Relaxed point defects in Sr4Ga6O13 (Iba2)

Each is one defect in a periodic cell, named by the atoms that it adds and removes. Nearby atoms may have rearranged, and its site needn't be the most stable one. Unless it was free, the lattice is the bulk crystal's, which may come from another functional.

Sr in place of one O atom (Ga24O51Sr17, charge -2), relaxed in r2SCAN:
92
Lattice="0 0 -10.5978 -10.7507 0 0 -5.3753 9.9633 -2.6494" pbc="T T T"
O -11.612 8.908 -12.583
Ga -9.646 8.945 -12.588
O -5.391 5.177 -11.956
O -13.984 9.3 -11.119
O -1.54 2.453 -10.82
O -4.5 0.723 -10.682
O -6.592 2.812 -10.703
Sr -9.487 2.934 -10.689
Sr -3.999 3.167 -10.685
Ga -6.707 4.786 -10.662
Ga -12.115 5.074 -10.67
Sr -4.058 6.858 -10.664
Ga -12.12 8.959 -10.692
O -9.63 9.047 -10.723
O -12.06 7.029 -10.629
O -6.778 7.623 -10.587
Sr -9.405 6.634 -10.521
Ga -6.368 0.882 -10.35
Ga -7.245 9.329 -10.204
Ga -1.52 0.811 -10.068
O -10.466 0.617 -9.627
O -8.111 4.874 -9.42
O -2.709 4.865 -9.363
O -10.808 4.732 -9.328
O -5.44 5.168 -9.318
O -12.222 9.076 -8.733
O -6.287 0.946 -8.366
O -2.506 0.927 -8.409
O -7.842 9.39 -8.392
O -14.538 7.254 -8.179
O -9.502 7.04 -8.092
O -9.278 2.678 -8.041
O -4.234 2.916 -7.996
Sr -6.747 3.322 -8.05
Ga -9.408 4.858 -8.043
Ga -4.044 4.956 -8.034
Sr -12.061 6.64 -8.039
Sr -6.696 6.973 -8.012
Sr -12.113 3.082 -7.921
Ga -14.181 9.044 -7.877
Ga -9.529 0.846 -7.78
Ga -4.401 1.032 -7.838
Ga -9.64 9.05 -7.667
O -5.223 9.387 -7.233
O -0.409 0.484 -6.954
O -8.001 5.106 -6.763
O -2.656 4.859 -6.711
O -5.315 5.292 -6.661
O -10.688 4.735 -6.64
O -13.516 9.013 -6.065
O -8.643 0.843 -5.973
O -4.821 0.874 -5.981
Ga -6.723 1.03 -5.569
O -6.667 2.971 -5.585
Sr -9.469 6.535 -5.498
Ga -5.933 9.215 -5.539
Sr -4.035 3.228 -5.406
Ga -6.691 4.912 -5.414
O -12.046 6.857 -5.371
Ga -11.634 8.752 -5.41
O -12.135 2.584 -5.298
Sr -9.375 3.082 -5.254
Ga -12.091 4.903 -5.335
Sr -3.891 6.822 -5.311
O -6.889 7.654 -5.336
Ga -1.194 0.729 -5.15
Sr -8.647 9.351 -4.628
O -15.457 9.599 -4.282
O -8.11 5.031 -4.09
O -10.75 4.804 -3.973
O -2.744 4.924 -4.043
O -5.434 5.216 -4.035
O -6.84 1.199 -3.658
O -1.685 0.675 -3.224
Ga -4.953 1.124 -3.135
O -4.331 2.947 -2.759
O -9.489 7.226 -2.819
O -9.301 2.332 -2.716
Sr -12.08 3.048 -2.682
Sr -6.849 3.419 -2.724
Ga -4.094 4.844 -2.713
Ga -9.432 5.253 -2.697
Sr -12.18 6.693 -2.719
Sr -6.651 6.948 -2.653
O -14.693 7.48 -2.639
Ga -8.6 0.651 -2.485
O -7.645 9.171 -2.523
Ga -14.651 9.319 -2.478
O -10.713 4.835 -1.358
O -2.695 4.924 -1.418
O -8.043 5.111 -1.42
O -8.008 0.577 -0.628

Sr in place of one O atom (Ga24O51Sr17, charge +3, atomic moments summing to 0.8 μB), loosely relaxed in r2SCAN:
92
Lattice="0 0 -10.5978 -10.7507 0 0 -5.3753 9.9633 -2.6494" pbc="T T T"
Ga -14.768 9.223 -12.906
O -5.363 5.168 -11.945
O -5.395 9.951 -11.811
O -13.846 9.179 -11.085
O -9.855 9.009 -11.027
Sr -9.335 6.548 -10.842
O -11.955 7.135 -10.831
O -6.588 2.808 -10.719
O -6.783 7.525 -10.658
O -1.408 2.482 -10.633
Sr -3.959 3.385 -10.613
Ga -6.698 4.778 -10.648
Ga -12.079 5.21 -10.636
Sr -4.09 6.876 -10.588
Ga -12.009 8.972 -10.599
Sr -9.467 3.024 -10.458
Ga -6.532 0.978 -10.39
O -4.461 0.969 -10.292
Ga -6.701 9.302 -10.318
Ga -1.456 0.727 -10.187
O -10.789 4.884 -9.278
O -8.092 4.895 -9.348
O -13.457 5.128 -9.31
O -5.414 5.132 -9.296
Ga -9.582 8.997 -9.169
O -11.545 9.012 -8.741
O -6.368 0.832 -8.497
O -7.755 9.312 -8.509
O -2.349 0.737 -8.423
Ga -4.282 1.106 -8.286
O -9.439 7.236 -8.295
O -4.107 2.948 -8.075
O -9.339 2.434 -7.974
Sr -12.107 3.134 -8.05
Sr -6.783 3.246 -7.994
Ga -4.055 4.877 -7.978
Ga -9.419 5.199 -8.021
Sr -6.691 6.858 -8.024
Sr -12.129 6.757 -7.908
O -14.766 7.547 -7.894
Ga -9.326 0.665 -7.62
Ga -14.756 9.328 -7.58
O -8.056 5.022 -6.675
O -10.709 4.848 -6.624
O -13.414 4.971 -6.647
O -5.369 5.133 -6.634
O -10.754 0.089 -6.485
Sr -9.293 8.793 -6.508
O -4.541 0.913 -6.254
O -8.306 0.639 -5.797
O -13.791 9.369 -5.72
O -11.425 7.588 -5.61
O -7.199 7.715 -5.519
Ga -6.385 0.868 -5.443
O -1.44 2.565 -5.381
O -6.578 2.756 -5.392
Sr -9.356 2.945 -5.421
Sr -4.024 3.187 -5.372
Ga -12.09 4.601 -5.338
Ga -6.691 4.732 -5.35
Sr -4.034 6.823 -5.347
Ga -1.362 0.747 -5.065
Sr -9.397 6.333 -5.056
Ga -12.047 9.209 -5.12
Ga -6.742 9.375 -4.938
O -13.424 5.071 -4.058
O -10.771 4.655 -3.961
O -8.073 4.683 -4.014
O -5.43 5.175 -4.008
O -10.769 0.151 -3.854
O -16.12 9.955 -3.841
O -5.785 0.616 -3.506
O -11.508 9.263 -3.307
O -2.467 0.71 -3.224
O -7.748 9.358 -3.183
Sr -12.018 6.717 -2.759
O -14.722 7.448 -2.759
O -4.082 2.992 -2.669
Sr -6.642 3.162 -2.699
Ga -4.037 5.073 -2.694
O -9.481 7.232 -2.724
O -9.301 2.506 -2.635
Ga -9.399 4.48 -2.628
Sr -6.801 6.855 -2.625
Ga -9.557 9.054 -2.559
Sr -12.178 3.101 -2.544
Ga -4.13 1.227 -2.304
Ga -9.386 0.739 -2.206
O -8.003 4.886 -1.426
O -13.398 5.037 -1.391
O -10.722 4.741 -1.322
O -8.394 0.686 -0.428

Sr in place of one O atom (Ga24O51Sr17, charge -1, atomic moments summing to 0.7 μB), loosely relaxed in r2SCAN:
92
Lattice="0 0 -10.5978 -10.7507 0 0 -5.3753 9.9633 -2.6494" pbc="T T T"
Ga -14.7 9.307 -13.032
Ga -9.738 8.905 -12.87
O -5.325 5.147 -11.958
O -13.856 9.2 -11.146
O -10.03 8.959 -11.002
O -1.463 2.418 -10.653
O -6.601 2.87 -10.707
Sr -3.994 3.196 -10.698
Ga -6.702 4.837 -10.662
O -12.1 7.072 -10.732
Sr -9.49 3.018 -10.588
Ga -12.122 5.133 -10.647
Sr -9.384 6.683 -10.603
Sr -4.062 6.895 -10.631
O -6.803 7.567 -10.625
Ga -12.005 8.964 -10.547
Ga -6.445 0.949 -10.379
O -4.518 0.888 -10.263
Ga -6.978 9.305 -10.175
Ga -1.574 0.692 -10.107
O -8.147 4.938 -9.39
O -2.762 5.029 -9.368
O -10.704 0.126 -9.346
O -10.838 4.87 -9.273
O -5.459 5.22 -9.307
O -11.826 9.047 -8.624
O -6.433 0.887 -8.45
O -2.459 0.752 -8.382
O -7.752 9.341 -8.391
Ga -4.404 0.994 -8.202
O -9.358 2.508 -8.098
O -4.216 2.898 -8.141
Sr -6.842 3.291 -8.096
Sr -12.062 3.054 -8.002
Ga -4.079 4.801 -8.04
Ga -9.437 5.148 -8.019
Sr -12.158 6.692 -7.951
Sr -6.676 6.932 -7.984
O -9.55 7.171 -7.976
O -14.621 7.573 -8.027
Ga -9.701 9.234 -7.894
Ga -9.446 0.703 -7.78
Ga -14.176 9.27 -7.603
O -0.221 0.32 -6.73
O -2.663 4.847 -6.725
O -8.013 5.173 -6.742
O -5.315 5.213 -6.677
O -10.691 4.709 -6.636
O -4.708 0.926 -6.291
O -8.402 0.75 -6.086
Ga -6.565 1.049 -5.674
O -6.66 2.951 -5.694
O -13.591 9.12 -5.68
O -6.466 7.747 -5.463
Ga -5.807 9.438 -5.482
O -1.424 2.624 -5.383
Sr -4.035 3.139 -5.435
Ga -6.69 4.834 -5.42
Sr -9.615 6.386 -5.357
Sr -9.36 2.945 -5.286
Ga -12.124 4.751 -5.325
Sr -3.933 6.748 -5.304
O -12.064 6.878 -5.259
Ga -1.215 0.801 -5.131
Ga -11.747 8.763 -4.983
Sr -8.522 9.041 -5.008
O -10.236 0.291 -4.207
O -8.107 4.949 -4.103
O -10.776 4.685 -3.957
O -2.76 4.838 -4.036
O -5.443 5.121 -4.026
O -6.812 1.202 -3.792
O -1.795 0.68 -3.283
Ga -5.062 0.833 -3.186
O -11.59 8.967 -2.919
O -4.309 2.745 -2.782
O -9.513 7.085 -2.843
O -14.729 7.513 -2.766
O -7.831 9.173 -2.794
Sr -6.792 3.359 -2.695
Ga -4.092 4.685 -2.724
Ga -9.413 5.066 -2.674
Sr -12.217 6.596 -2.699
O -9.215 2.582 -2.602
Sr -12.067 2.994 -2.588
Sr -6.618 6.934 -2.649
Ga -8.793 0.827 -2.325
O -10.348 0.093 -1.373
O -2.662 4.826 -1.425
O -7.997 5.134 -1.416
O -10.707 4.826 -1.306
O -8.181 0.744 -0.474

Sr in place of one Ga atom (Ga23O52Sr17, charge -1), loosely relaxed in r2SCAN:
92
Lattice="0 0 -10.5978 -10.7507 0 0 -5.3753 9.9633 -2.6494" pbc="T T T"
Ga -14.737 9.295 -12.919
O -5.319 5.124 -11.953
O -9.97 9.108 -11.428
O -13.757 9.256 -11.137
O -6.665 2.852 -10.772
O -11.977 7.121 -10.779
O -1.443 2.441 -10.699
Sr -3.956 3.282 -10.682
Ga -6.705 4.812 -10.678
Ga -12.07 5.16 -10.672
O -6.716 7.522 -10.705
Ga -11.871 9.027 -10.66
Sr -9.446 3.109 -10.623
Sr -9.309 6.801 -10.641
Sr -4.082 6.91 -10.621
Ga -6.577 0.979 -10.53
Ga -6.683 9.304 -10.287
Ga -1.44 0.682 -10.247
O -8.091 4.904 -9.372
O -13.495 5.124 -9.395
O -10.83 4.782 -9.301
O -5.427 5.136 -9.309
O -10.756 0.032 -9.195
O -11.76 9.092 -8.775
O -6.3 0.935 -8.654
O -2.367 0.698 -8.452
O -7.497 9.238 -8.539
O -4.062 2.863 -8.225
Ga -4.271 0.954 -8.073
Sr -12.149 6.751 -8.055
O -9.304 2.494 -8.039
Sr -12.077 3.067 -7.98
Sr -6.756 3.247 -8.019
Ga -4.041 4.815 -8.037
Ga -9.433 5.061 -8.014
Sr -6.719 6.839 -7.984
O -9.488 6.932 -8.01
O -14.722 7.546 -7.962
Ga -9.257 0.728 -7.639
Ga -14.661 9.324 -7.617
Sr -9.566 9.158 -7.543
O -13.399 4.915 -6.736
O -8.018 4.945 -6.69
O -5.32 5.083 -6.654
O -10.631 0.061 -6.571
O -10.722 4.758 -6.634
O -4.697 1.093 -6.254
O -8.377 0.795 -5.778
O -13.697 9.318 -5.745
Ga -6.489 0.951 -5.456
O -11.996 7.139 -5.475
O -6.65 2.839 -5.35
Sr -3.955 3.217 -5.379
Ga -6.697 4.78 -5.354
Ga -12.084 5.138 -5.378
O -6.799 7.509 -5.387
O -1.393 2.453 -5.337
Sr -9.438 3.081 -5.304
Sr -9.336 6.613 -5.345
Sr -4.084 6.892 -5.342
Ga -11.878 9.005 -5.133
Ga -1.263 0.672 -5.045
O -9.869 8.982 -4.99
Ga -6.843 9.271 -4.939
O -2.741 5.052 -4.085
O -10.811 4.855 -3.993
O -8.1 4.904 -4.036
O -5.425 5.108 -3.999
O -10.688 0.05 -3.87
O -5.421 9.96 -3.901
O -5.957 0.689 -3.541
O -2.473 0.61 -3.238
O -11.785 9.108 -3.207
O -7.77 9.274 -3.15
Ga -9.699 8.989 -2.855
O -9.52 7.095 -2.751
O -9.35 2.466 -2.705
O -4.115 2.82 -2.747
Sr -12.053 3.07 -2.677
Sr -6.806 3.159 -2.743
Ga -4.052 4.822 -2.72
Ga -9.431 5.147 -2.689
Sr -12.175 6.724 -2.714
Sr -6.693 6.877 -2.663
O -14.754 7.523 -2.726
Ga -4.234 0.96 -2.43
Ga -9.396 0.691 -2.306
O -13.382 4.92 -1.446
O -8.016 5.053 -1.417
O -10.705 4.82 -1.35
O -8.457 0.773 -0.48
O -4.621 0.971 -0.545

Ga in place of one O atom (Ga25O51Sr16, charge +1), loosely relaxed in r2SCAN:
92
Lattice="0 0 -10.5978 -10.7507 0 0 -5.3753 9.9633 -2.6494" pbc="T T T"
Ga -14.755 9.278 -12.926
O -5.33 5.18 -11.923
O -9.944 9.028 -11.222
O -13.778 9.219 -11.135
O -6.621 2.824 -10.76
O -11.989 7.112 -10.789
O -6.778 7.49 -10.754
O -1.49 2.468 -10.726
Ga -6.71 4.819 -10.682
Ga -12.07 5.17 -10.655
Sr -9.318 6.671 -10.721
Sr -9.457 3.073 -10.629
Sr -4.086 6.918 -10.603
Ga -11.901 8.978 -10.627
O -4.479 1.032 -10.46
Sr -3.964 3.446 -10.523
Ga -6.58 0.985 -10.425
Ga -1.432 0.714 -10.258
Ga -6.759 9.262 -10.347
O -8.104 4.87 -9.395
O -10.805 4.785 -9.317
O -13.464 5.129 -9.304
O -5.437 5.144 -9.276
O -0.021 0.008 -9.207
O -5.343 9.902 -9.214
O -11.599 9.001 -8.762
O -7.696 9.238 -8.615
O -2.366 0.707 -8.491
O -6.328 0.88 -8.544
Ga -9.589 8.952 -8.302
O -9.46 7.062 -8.229
Ga -4.267 0.996 -8.143
O -9.359 2.443 -7.999
O -4.093 2.901 -8.048
Sr -12.091 3.098 -7.965
Sr -6.78 3.25 -8.009
Ga -4.056 4.903 -7.959
Ga -9.43 5.1 -8.047
Sr -12.143 6.75 -7.992
Sr -6.72 6.865 -7.99
O -14.745 7.464 -7.947
Ga -9.326 0.665 -7.63
Ga -14.746 9.249 -7.64
O -10.726 4.905 -6.663
O -8.042 5.001 -6.722
O -13.426 4.979 -6.645
O -5.365 5.107 -6.621
O -4.577 0.88 -6.209
Ga -9.621 9.715 -6.106
O -8.376 0.65 -5.821
O -13.883 9.228 -5.705
Ga -6.49 0.854 -5.462
O -1.356 2.451 -5.424
O -6.621 2.756 -5.414
Sr -9.458 3.058 -5.358
Sr -3.931 3.147 -5.373
Ga -6.705 4.727 -5.355
Sr -9.313 6.67 -5.377
O -11.925 7.212 -5.384
O -6.783 7.523 -5.363
Ga -12.081 5.14 -5.347
Sr -4.122 6.82 -5.291
Ga -1.347 0.66 -5.099
Ga -12.134 9.041 -5.137
Ga -6.734 9.303 -5.049
O -8.096 4.89 -4.082
O -10.786 4.859 -4.021
O -5.409 4.963 -3.968
O -2.709 4.979 -4.016
O -10.735 0.028 -3.916
O -6.171 0.561 -3.572
O -2.362 0.65 -3.362
O -11.532 9.213 -3.319
O -7.845 9.378 -3.237
O -9.482 7.124 -2.79
O -14.748 7.523 -2.775
O -9.346 2.471 -2.734
Sr -12.059 3.104 -2.673
Sr -6.785 3.102 -2.737
Ga -4.043 4.812 -2.653
Ga -9.418 5.092 -2.726
Sr -12.166 6.741 -2.712
Sr -6.689 6.847 -2.697
Ga -9.625 8.976 -2.517
O -4.065 2.822 -2.445
Ga -9.44 0.714 -2.333
Ga -3.988 1.133 -1.677
O -8.012 4.975 -1.456
O -10.706 4.832 -1.37
O -13.399 5.008 -1.379
O -0.074 0.07 -1.24
O -8.399 0.702 -0.497

Ga in place of one O atom (Ga25O51Sr16, charge +3), loosely relaxed in r2SCAN:
92
Lattice="0 0 -10.5978 -10.7507 0 0 -5.3753 9.9633 -2.6494" pbc="T T T"
Ga -14.705 9.28 -12.875
O -5.374 5.136 -11.962
O -5.397 9.958 -11.799
O -13.781 9.29 -11.06
Sr -9.347 6.639 -10.823
O -12.032 7.138 -10.809
O -6.577 2.81 -10.705
Sr -3.967 3.277 -10.656
Ga -6.481 0.941 -10.601
O -1.406 2.505 -10.608
Ga -6.701 4.773 -10.647
Ga -12.097 5.192 -10.646
Sr -4.06 6.865 -10.622
O -6.794 7.51 -10.618
Ga -11.934 8.98 -10.569
Sr -9.471 3.081 -10.469
O -9.859 8.975 -10.548
Ga -6.703 9.287 -10.425
Ga -1.414 0.737 -10.232
O -8.087 4.938 -9.325
O -10.78 4.955 -9.283
O -13.467 5.057 -9.33
O -5.4 5.091 -9.318
O -6.082 0.748 -8.757
Ga -9.785 8.975 -8.681
O -11.759 9.047 -8.62
O -2.427 0.678 -8.487
O -7.851 9.326 -8.171
O -4.135 2.828 -8.115
Ga -4.268 0.967 -7.976
O -9.343 2.439 -7.975
Sr -12.089 3.119 -8.046
Sr -6.798 3.178 -8.022
Ga -4.072 4.777 -8.01
Ga -9.427 5.199 -7.99
Sr -6.653 6.828 -8.041
Sr -12.199 6.713 -7.912
O -9.464 7.244 -7.902
O -14.81 7.567 -7.906
Ga -9.381 0.675 -7.554
Ga -14.746 9.322 -7.5
O -2.702 4.897 -6.686
O -8.072 5.009 -6.668
O -5.383 5.063 -6.658
O -10.748 4.812 -6.649
O -0.154 0.114 -6.51
Ga -8.647 8.824 -6.427
O -4.675 0.949 -6.047
O -8.433 0.706 -5.758
O -7.141 7.873 -5.659
O -13.818 9.376 -5.728
O -1.461 2.605 -5.389
Sr -9.394 3.03 -5.397
Sr -4.056 3.214 -5.368
Ga -6.73 4.749 -5.354
O -11.992 7.206 -5.434
Ga -6.521 0.901 -5.296
O -6.681 2.788 -5.345
Ga -12.123 4.693 -5.345
Sr -3.96 6.801 -5.339
Sr -9.547 6.445 -5.186
Ga -12.047 9.011 -5.22
Ga -1.329 0.807 -5.063
Ga -6.611 9.493 -4.926
O -2.726 5 -4.051
O -10.804 4.711 -3.967
O -8.104 4.862 -4.013
O -5.453 5.207 -4.029
O -10.749 0.222 -3.834
O -6.018 0.672 -3.38
O -11.573 9.125 -3.387
O -2.391 0.801 -3.153
O -7.632 9.312 -3.219
Ga -9.542 9.043 -3.091
O -4.171 2.903 -2.793
Sr -12.103 6.701 -2.756
Sr -6.697 3.205 -2.699
Ga -9.416 4.586 -2.654
Ga -4.079 4.914 -2.713
O -9.488 7.28 -2.747
O -14.728 7.528 -2.735
Ga -4.245 1.063 -2.634
O -9.284 2.596 -2.642
Sr -12.181 3.113 -2.568
Sr -6.79 6.833 -2.636
Ga -9.289 0.823 -2.21
O -8.033 4.926 -1.394
O -2.685 4.964 -1.4
O -10.736 4.801 -1.332
O -10.676 0.156 -1.159
O -4.473 0.928 -0.734
O -8.351 0.737 -0.447

Ga in place of one O atom (Ga25O51Sr16, charge +5), loosely relaxed in r2SCAN:
92
Lattice="0 0 -10.5978 -10.7507 0 0 -5.3753 9.9633 -2.6494" pbc="T T T"
Ga -14.793 9.134 -13.008
O -5.476 9.946 -12.007
O -5.41 5.128 -11.899
O -13.897 9.292 -11.186
O -12.056 7.149 -10.762
O -9.9 9.031 -10.822
O -1.419 2.454 -10.737
O -6.64 2.788 -10.717
Sr -9.509 3.065 -10.68
Ga -12.079 8.986 -10.66
Sr -4.021 3.37 -10.644
Ga -6.747 4.782 -10.612
Ga -12.126 5.201 -10.614
Sr -9.39 6.602 -10.618
O -6.856 7.541 -10.566
Ga -6.647 0.943 -10.526
Sr -4.073 6.89 -10.538
Ga -6.744 9.317 -10.473
Ga -1.622 0.773 -10.177
O -10.804 4.933 -9.254
O -8.111 4.923 -9.281
O -13.485 5.085 -9.279
O -5.44 5.118 -9.274
Ga -9.848 9.113 -8.898
O -6.264 0.815 -8.679
O -11.816 9.087 -8.746
O -2.481 0.728 -8.481
O -7.847 9.568 -8.294
Ga -4.352 1.057 -8.138
O -9.412 2.581 -8.127
O -4.169 2.888 -8.144
Sr -12.218 3.137 -8.007
Sr -6.741 3.236 -8.021
Ga -9.459 4.567 -7.967
Ga -4.091 4.828 -7.957
Sr -6.751 6.798 -8.026
Sr -12.138 6.714 -7.893
O -14.705 7.628 -7.867
Ga -9.44 0.776 -7.77
O -9.521 7.671 -7.776
Ga -14.525 9.389 -7.612
O -0.18 0.277 -6.725
Ga -8.583 8.979 -6.663
O -10.778 4.764 -6.622
O -8.108 4.883 -6.65
O -2.739 4.91 -6.635
O -5.426 5.103 -6.617
O -4.774 1.012 -6.207
O -8.47 0.801 -6.063
O -13.211 9.905 -6.061
O -7.384 7.875 -5.732
O -10.161 9.592 -5.726
Ga -6.636 0.962 -5.64
O -12.088 7.164 -5.36
O -1.448 2.658 -5.273
Ga -12.149 4.758 -5.304
Ga -6.755 4.751 -5.311
Sr -9.545 6.495 -5.343
Sr -3.995 6.801 -5.312
Ga -1.149 0.865 -5.181
O -6.685 2.742 -5.186
Sr -9.439 3.03 -5.152
Sr -4.052 3.181 -5.23
Ga -11.871 8.944 -5.149
Ga -6.656 9.298 -4.802
O -15.692 9.295 -4.246
O -10.521 0.32 -4.023
O -10.809 4.844 -3.957
O -8.12 4.95 -3.999
O -2.757 4.961 -3.993
O -5.468 5.173 -3.983
O -11.536 9.16 -3.27
O -7.637 9.229 -3.148
O -2.331 0.639 -3.021
O -4.257 2.802 -2.658
Sr -6.784 3.232 -2.655
Sr -12.156 6.691 -2.713
O -9.493 7.154 -2.694
Ga -9.587 8.968 -2.679
O -9.383 2.54 -2.579
Sr -12.124 3.158 -2.593
Ga -9.451 5.05 -2.648
Ga -4.087 5.091 -2.646
O -3.962 7.298 -2.588
Sr -6.76 6.824 -2.549
Ga -9.265 0.735 -2.372
Ga -3.979 1.094 -2.176
O -8.069 4.991 -1.354
O -2.697 4.961 -1.351
O -10.762 4.881 -1.314
O -8.447 0.642 -0.516
O -4.323 0.886 -0.316

Ga in place of one O atom (Ga25O51Sr16, charge -1), loosely relaxed in r2SCAN:
92
Lattice="0 0 -10.5978 -10.7507 0 0 -5.3753 9.9633 -2.6494" pbc="T T T"
Ga -14.736 9.238 -12.894
O -5.288 5.193 -11.873
O -5.385 9.956 -11.848
O -9.985 9.051 -11.242
O -13.771 9.227 -11.084
O -12.011 7.133 -10.776
O -4.605 0.975 -10.707
O -1.385 2.382 -10.73
O -6.696 2.836 -10.734
Ga -6.668 4.814 -10.652
Ga -12.039 5.213 -10.665
Sr -9.298 6.742 -10.699
O -6.696 7.473 -10.681
Sr -9.395 3.102 -10.63
Sr -3.944 3.318 -10.57
Sr -4.024 6.891 -10.563
Ga -11.896 9.005 -10.549
Ga -6.619 0.973 -10.409
Ga -6.736 9.276 -10.38
Ga -1.439 0.61 -10.311
O -8.052 4.935 -9.364
O -10.749 4.828 -9.342
O -13.423 5.074 -9.315
O -5.387 5.103 -9.258
O -7.675 9.302 -8.699
O -11.65 9.018 -8.649
O -2.382 0.721 -8.507
O -6.335 0.902 -8.529
O -9.48 7.117 -8.232
Ga -4.271 0.956 -8.066
O -4.098 2.841 -8.097
Sr -12.006 3.069 -8.134
Ga -9.569 9.031 -8.098
O -9.275 2.461 -8.029
Ga -4.012 4.779 -7.966
Ga -9.385 5.189 -8.047
Sr -6.64 6.912 -8.02
O -14.751 7.523 -7.953
Sr -6.754 3.274 -7.925
Sr -12.133 6.73 -7.914
Ga -9.281 0.698 -7.606
Ga -14.778 9.304 -7.59
O -2.626 4.864 -6.666
O -10.667 4.966 -6.687
O -8 5.127 -6.701
O -10.703 0.005 -6.585
O -5.294 5.061 -6.631
O -4.638 0.865 -6.205
Ga -8.67 9.726 -6.068
O -8.381 0.687 -5.775
O -11.741 2.627 -5.706
O -13.961 9.219 -5.702
O -6.639 2.778 -5.37
Sr -9.256 3.13 -5.377
Ga -12.022 4.555 -5.392
Sr -9.468 6.747 -5.375
O -11.919 7.32 -5.438
Ga -6.495 0.887 -5.327
Sr -4.058 3.063 -5.28
Ga -6.646 5.138 -5.319
Sr -3.901 6.722 -5.302
Ga -1.295 0.817 -5.245
O -6.432 7.16 -5.205
Ga -12.166 9.099 -5.153
Ga -6.774 8.972 -4.993
O -2.589 1.413 -4.061
O -8.081 5.003 -4.059
O -10.743 4.8 -4.033
O -2.653 4.788 -4.024
O -10.796 0.146 -3.944
O -5.352 4.977 -3.936
O -5.472 9.822 -3.886
O -6.308 0.747 -3.341
O -11.633 9.176 -3.304
O -7.785 9.091 -2.918
Sr -6.858 3.198 -2.774
Sr -12.157 6.683 -2.806
O -9.622 7.125 -2.806
O -9.396 2.453 -2.651
Ga -9.417 5.168 -2.72
O -14.661 7.472 -2.713
Sr -12.022 3.016 -2.611
Ga -4.029 4.755 -2.638
Sr -6.591 6.838 -2.595
Ga -9.646 9.003 -2.541
O -4.342 2.86 -2.421
Ga -9.537 0.679 -2.316
Ga -4.524 1.074 -2.061
O -13.362 4.919 -1.388
O -10.687 4.861 -1.366
O -8.002 5.032 -1.426
O -8.463 0.704 -0.459

Ga in place of one O atom (Ga25O51Sr16, charge -3), loosely relaxed in r2SCAN:
92
Lattice="0 0 -10.5978 -10.7507 0 0 -5.3753 9.9633 -2.6494" pbc="T T T"
O -10.659 4.867 -11.888
O -16.071 9.918 -11.885
O -5.286 5.266 -11.843
O -9.912 9.094 -11.376
O -13.636 9.218 -11.304
O -6.607 2.872 -10.763
O -11.919 7.156 -10.767
Ga -6.703 4.842 -10.657
Sr -9.303 6.765 -10.738
O -6.865 7.504 -10.652
Ga -11.807 9.048 -10.69
O -1.368 2.434 -10.631
Sr -9.467 3.038 -10.602
Sr -3.953 3.385 -10.606
Ga -12.056 5.262 -10.623
Ga -6.518 0.986 -10.537
Sr -4.089 7.038 -10.534
Ga -1.339 0.647 -10.296
Ga -6.712 9.284 -10.244
O -8.143 4.831 -9.414
O -15.794 9.425 -9.386
O -10.838 4.835 -9.258
O -13.487 5.196 -9.34
O -5.466 5.176 -9.237
O -11.557 9.064 -8.805
O -6.228 0.961 -8.637
O -7.548 9.385 -8.466
O -2.292 0.716 -8.434
O -9.395 7.122 -8.268
O -4.077 2.902 -8.169
Ga -4.211 0.996 -8.137
Ga -9.415 5.186 -8.053
Ga -9.528 9.115 -8.088
O -9.413 2.364 -8.005
Sr -12.063 3.068 -7.966
Sr -6.773 3.253 -8.002
Ga -4.031 4.903 -7.983
Sr -12.104 6.802 -7.929
Sr -6.692 6.937 -7.918
O -14.628 7.424 -7.873
Ga -9.258 0.566 -7.737
Ga -14.639 9.253 -7.707
O -7.988 5.079 -6.766
O -2.627 4.824 -6.711
O -10.668 4.821 -6.637
O -5.293 5.103 -6.609
O -4.522 0.931 -6.258
O -8.3 0.653 -5.985
Ga -9.641 9.156 -5.805
O -13.88 9.143 -5.715
O -6.601 2.852 -5.526
Ga -6.472 0.917 -5.413
O -1.434 2.481 -5.392
Ga -6.693 4.875 -5.352
Sr -9.466 2.904 -5.297
Sr -3.995 3.185 -5.342
Ga -12.116 5.062 -5.34
Sr -9.409 6.479 -5.304
Sr -4.061 6.86 -5.279
O -12.148 6.992 -5.336
Ga -11.966 9.053 -5.296
O -6.625 7.298 -5.243
Ga -7.321 9.02 -4.877
Ga -1.456 0.78 -4.716
O -10.471 0.383 -4.166
O -8.145 4.771 -4.097
O -10.798 4.795 -3.983
O -2.749 4.963 -4.02
O -5.458 5.026 -3.922
O -5.408 9.767 -3.927
O -6.658 0.893 -3.572
O -11.641 9.147 -3.222
O -7.742 9.177 -2.954
O -1.952 0.93 -2.888
O -9.511 7.069 -2.792
Sr -6.805 3.127 -2.742
Ga -9.409 5.054 -2.687
Sr -12.148 6.773 -2.746
O -14.715 7.421 -2.707
Ga -9.675 9.013 -2.738
O -9.432 2.502 -2.597
O -4.103 3.027 -2.557
Sr -12.046 3.224 -2.563
Ga -4.049 4.978 -2.644
Sr -6.656 6.869 -2.623
Ga -14.74 9.252 -2.485
Ga -9.519 0.66 -2.418
Ga -4.014 1.236 -2.319
O -7.964 5.037 -1.462
O -13.354 5.037 -1.369
O -8.402 0.752 -0.529
O -4.461 1.021 -0.31
